Relaxed crystal structures

In2Ga3N5 (P42/mmc), relaxed in r2SCAN:
{"group": "P4_2/mmc", "cell": {"a": 3.246, "c": 25.049}, "sites": [["In", "4i", 0, 0.5, 0.1954], ["Ga", "2c", 0, 0.5, 0], ["Ga", "4i", 0, 0.5, 0.4031], ["N", "2e", 0, 0, 0.25], ["N", "4g", 0, 0, 0.0525], ["N", "4h", 0.5, 0.5, 0.1403]]}

In2Ga3N5 (Pna21), relaxed in r2SCAN:
{"group": "Pna2_1", "cell": {"a": 5.754, "b": 16.665, "c": 5.377}, "sites": [["Ga", "4a", 0.8279, 0.8019, 0.0017], ["In", "4a", 0.3386, 0.9021, -0.0025], ["Ga", "4a", 0.8374, -0.0028, -0.0002], ["Ga", "4a", 0.3253, 0.0969, 0], ["In", "4a", 0.8379, 0.1984, -0.0015], ["N", "4a", 0.8132, 0.8072, 0.3625], ["N", "4a", 0.3485, 0.9098, 0.4011], ["N", "4a", 0.8481, -0.0061, 0.3653], ["N", "4a", 0.3069, 0.0998, 0.3646], ["N", "4a", 0.8464, 0.2068, 0.4002]]}

In2Ga3N5 (C2), relaxed in r2SCAN:
{"group": "C2", "cell": {"a": 10.534, "b": 4.704, "c": 7.437, "beta": 135.53}, "sites": [["Ga", "2a", 0, 0, 0], ["Ga", "4c", 0.2977, 0.4967, 0.4032], ["In", "4c", 0.095, 0.4975, 0.7963], ["N", "4c", 0.1956, 0.2466, 0.1167], ["N", "2b", 0, 0.2025, 0.5], ["N", "4c", 0.6134, 0.2674, 0.3041]]}

In2Ga3N5 (Cmc21), relaxed in r2SCAN:
{"group": "Cmc2_1", "cell": {"a": 16.609, "b": 5.772, "c": 5.379}, "sites": [["Ga", "4a", 0, 0.34, 0], ["In", "8b", 0.1036, 0.8261, -0.0043], ["Ga", "8b", 0.202, 0.3361, -0.0045], ["N", "4a", 0, 0.3516, 0.3602], ["N", "8b", 0.1003, 0.811, 0.3985], ["N", "8b", 0.2098, 0.3496, 0.3603]]}

In2Ga3N5 (P21), relaxed in r2SCAN:
{"group": "P2_1", "cell": {"a": 5.753, "b": 5.377, "c": 16.665, "beta": 89.97}, "sites": [["In", "2a", 0.5886, -0.001, 0.7446], ["Ga", "2a", 0.0777, 0.0032, 0.8459], ["Ga", "2a", 0.5772, 0.003, 0.9483], ["In", "2a", 0.0884, -0.0002, 0.0493], ["In", "2a", 0.5877, 0, 0.1529], ["Ga", "2a", 0.0752, 0.0016, 0.2543], ["Ga", "2a", 0.5873, 0.0011, 0.3543], ["In", "2a", 0.0881, -0.0012, 0.4488], ["Ga", "2a", 0.5761, 0.001, 0.5494], ["Ga", "2a", 0.0878, 0.0012, 0.6506], ["N", "2a", 0.5985, 0.4031, 0.7388], ["N", "2a", 0.063, 0.3642, 0.8417], ["N", "2a", 0.563, 0.3628, 0.9563], ["N", "2a", 0.0974, 0.4009, 0.0591], ["N", "2a", 0.5965, 0.402, 0.1467], ["N", "2a", 0.0569, 0.3662, 0.2523], ["N", "2a", 0.5978, 0.3666, 0.3595], ["N", "2a", 0.0974, 0.403, 0.4424], ["N", "2a", 0.5573, 0.3663, 0.549], ["N", "2a", 0.0985, 0.3665, 0.6549]]}

In2Ga3N5 (P21), relaxed in r2SCAN:
{"group": "P2_1", "cell": {"a": 5.753, "b": 5.377, "c": 33.331, "beta": 89.97}, "sites": [["In", "2a", 0.089, -0.0011, 0.7704], ["Ga", "2a", 0.5781, 0.0031, 0.821], ["Ga", "2a", 0.0776, 0.003, 0.8723], ["In", "2a", 0.5886, -0.0003, 0.923], ["In", "2a", 0.0883, 0, 0.9747], ["Ga", "2a", 0.5767, 0.0032, 0.0255], ["Ga", "2a", 0.0766, 0.0029, 0.0762], ["In", "2a", 0.588, -0.0001, 0.1269], ["In", "2a", 0.0873, -0.0001, 0.1784], ["Ga", "2a", 0.5748, 0.0015, 0.2292], ["Ga", "2a", 0.0869, 0.001, 0.2791], ["In", "2a", 0.5877, -0.0013, 0.3264], ["Ga", "2a", 0.0757, 0.0009, 0.3766], ["Ga", "2a", 0.5875, 0.001, 0.4271], ["In", "2a", 0.0881, -0.0014, 0.4741], ["Ga", "2a", 0.5762, 0.0009, 0.5246], ["Ga", "2a", 0.088, 0.001, 0.5751], ["In", "2a", 0.5885, -0.0014, 0.6222], ["Ga", "2a", 0.0766, 0.001, 0.6727], ["Ga", "2a", 0.5882, 0.0012, 0.7233], ["N", "2a", 0.099, 0.403, 0.7674], ["N", "2a", 0.5636, 0.364, 0.8188], ["N", "2a", 0.0636, 0.3628, 0.8761], ["N", "2a", 0.5982, 0.401, 0.9271], ["N", "2a", 0.098, 0.4015, 0.9713], ["N", "2a", 0.5628, 0.3634, 0.0224], ["N", "2a", 0.0626, 0.3629, 0.08], ["N", "2a", 0.5969, 0.4011, 0.1314], ["N", "2a", 0.096, 0.4019, 0.1753], ["N", "2a", 0.5564, 0.3662, 0.2281], ["N", "2a", 0.0973, 0.3665, 0.2817], ["N", "2a", 0.5967, 0.403, 0.3233], ["N", "2a", 0.0567, 0.3662, 0.3765], ["N", "2a", 0.5977, 0.3663, 0.4299], ["N", "2a", 0.0971, 0.4031, 0.4715], ["N", "2a", 0.5572, 0.3662, 0.5246], ["N", "2a", 0.0983, 0.3663, 0.5779], ["N", "2a", 0.5978, 0.4029, 0.6194], ["N", "2a", 0.0577, 0.3662, 0.6726], ["N", "2a", 0.5989, 0.3664, 0.7255]]}

In2Ga3N5 (P3m1), relaxed in r2SCAN:
{"group": "P3m1", "cell": {"a": 3.321, "c": 27.265}, "sites": [["In", "1b", "1/3", "2/3", 0], ["In", "1c", "2/3", "1/3", 0.1099], ["In", "1b", "1/3", "2/3", 0.2199], ["In", "1c", "2/3", "1/3", 0.33], ["Ga", "1b", "1/3", "2/3", 0.4319], ["Ga", "1c", "2/3", "1/3", 0.5252], ["Ga", "1b", "1/3", "2/3", 0.6186], ["Ga", "1c", "2/3", "1/3", 0.712], ["Ga", "1b", "1/3", "2/3", 0.8054], ["Ga", "1c", "2/3", "1/3", 0.8987], ["N", "1b", "1/3", "2/3", 0.0787], ["N", "1c", "2/3", "1/3", 0.1887], ["N", "1b", "1/3", "2/3", 0.2987], ["N", "1c", "2/3", "1/3", 0.4099], ["N", "1b", "1/3", "2/3", 0.5033], ["N", "1c", "2/3", "1/3", 0.5966], ["N", "1b", "1/3", "2/3", 0.69], ["N", "1c", "2/3", "1/3", 0.7834], ["N", "1b", "1/3", "2/3", 0.8767], ["N", "1c", "2/3", "1/3", 0.9692]]}

In2Ga3N5 (P21), relaxed in r2SCAN:
{"group": "P2_1", "cell": {"a": 5.779, "b": 5.379, "c": 8.775, "beta": 109.06}, "sites": [["In", "2a", 0.8218, 0, -0.0092], ["Ga", "2a", 0.4444, 0.0014, 0.2063], ["In", "2a", 0.0402, -0.0005, 0.4014], ["Ga", "2a", 0.624, 0.0008, 0.5984], ["Ga", "2a", 0.2367, 0.0032, 0.8022], ["N", "2a", 0.8088, 0.403, -0.0052], ["N", "2a", 0.4617, 0.3657, 0.2202], ["N", "2a", 0.042, 0.4015, 0.3822], ["N", "2a", 0.6086, 0.3665, 0.6004], ["N", "2a", 0.2506, 0.364, 0.8006]]}
